Relaxed structures: Si0.875Ge0.125/Si0.6875Ge0.28125Sn0.03125 on Ge(001)

Each layer is strained to the substrate's lattice, and an alloy is one quasirandom cell.

A superlattice of the two layers (Ge22Si73Sn), relaxed in r2SCAN:
96
Lattice="7.9903 0 0 0 7.9903 0 0 0 32.1872" pbc="T T T"
Si 4.007 4.003 0.701
Si 7.976 4.019 0.658
Si 3.994 7.984 0.703
Si 7.989 7.967 0.67
Si 1.987 4.007 1.974
Si 6.001 4.012 2.008
Si 1.988 7.979 1.996
Si 5.999 7.975 2.002
Si 1.965 2.006 3.276
Si 6.023 1.997 3.299
Si 1.997 5.985 3.318
Si 5.992 5.995 3.341
Si 0.01 2.002 4.631
Ge 3.983 2.003 4.624
Si 0.006 5.989 4.641
Si 3.987 5.988 4.65
Si 0.032 0 5.939
Si 0.006 3.996 5.96
Si 3.989 4.013 5.987
Si 3.963 7.973 5.966
Ge 6.001 0.022 7.275
Si 1.99 4.001 7.299
Si 6 3.977 7.276
Si 1.99 7.986 7.299
Si 1.972 2 8.603
Si 6.019 2.026 8.624
Si 1.993 5.992 8.631
Ge 5.997 5.965 8.652
Si 0.006 2.006 9.954
Ge 3.99 2.004 9.953
Si 0.031 5.988 9.98
Si 3.965 5.989 9.979
Si 0.004 0.003 11.272
Si 0.013 3.996 11.293
Si 3.983 4.017 11.309
Si 3.992 7.972 11.298
Si 1.992 0.001 12.6
Si 1.997 3.997 12.631
Si 5.994 4.001 12.598
Si 6 7.987 12.597
Si 1.98 1.987 13.921
Si 6.013 2 13.906
Si 1.997 6.007 13.935
Si 5.995 5.993 13.92
Si 7.989 1.997 15.233
Si 4.003 6.02 15.247
Si 7.985 5.995 15.228
Ge 3.999 1.97 15.268
Ge 0.023 4.002 16.592
Ge 3.975 4.034 16.626
Si 4.027 7.953 16.624
Ge 7.96 7.985 16.59
Si 1.99 4.031 17.988
Ge 6.003 4.004 18.013
Ge 2.017 7.954 17.966
Si 5.977 7.979 17.983
Ge 1.986 2.02 19.321
Si 6.004 1.962 19.316
Si 6.02 6.025 19.346
Si 1.97 5.971 19.351
Si 7.96 1.988 20.647
Ge 4.027 1.992 20.711
Ge 4 5.995 20.695
Si 7.985 6 20.69
Si 7.989 0.028 21.992
Si 7.955 3.964 21.969
Si 4.028 3.996 22.056
Si 3.995 7.986 22.077
Si 1.968 0.02 23.345
Si 6.021 0.015 23.35
Ge 1.971 3.969 23.349
Si 6.019 3.974 23.352
Si 1.881 6.024 24.632
Si 6.111 5.989 24.61
Si 1.995 1.96 24.737
Si 5.997 1.994 24.715
Si 7.988 1.992 26.035
Si 7.982 5.998 26.021
Si 4 1.967 26.068
Sn 4.004 6.02 26.056
Ge 7.956 0 27.401
Ge 0.024 3.996 27.393
Si 4.032 0.117 27.521
Ge 3.971 3.88 27.511
Ge 1.996 0 28.811
Si 5.998 0.026 28.839
Si 1.969 3.998 28.829
Ge 6.023 3.973 28.852
Ge 1.941 2.023 30.207
Si 6.045 1.97 30.206
Si 1.976 5.973 30.152
Si 6.012 6.023 30.153
Ge 4.022 1.998 31.541
Ge 3.997 5.993 31.509
Si 7.987 5.999 31.489
Si 7.96 1.993 31.584
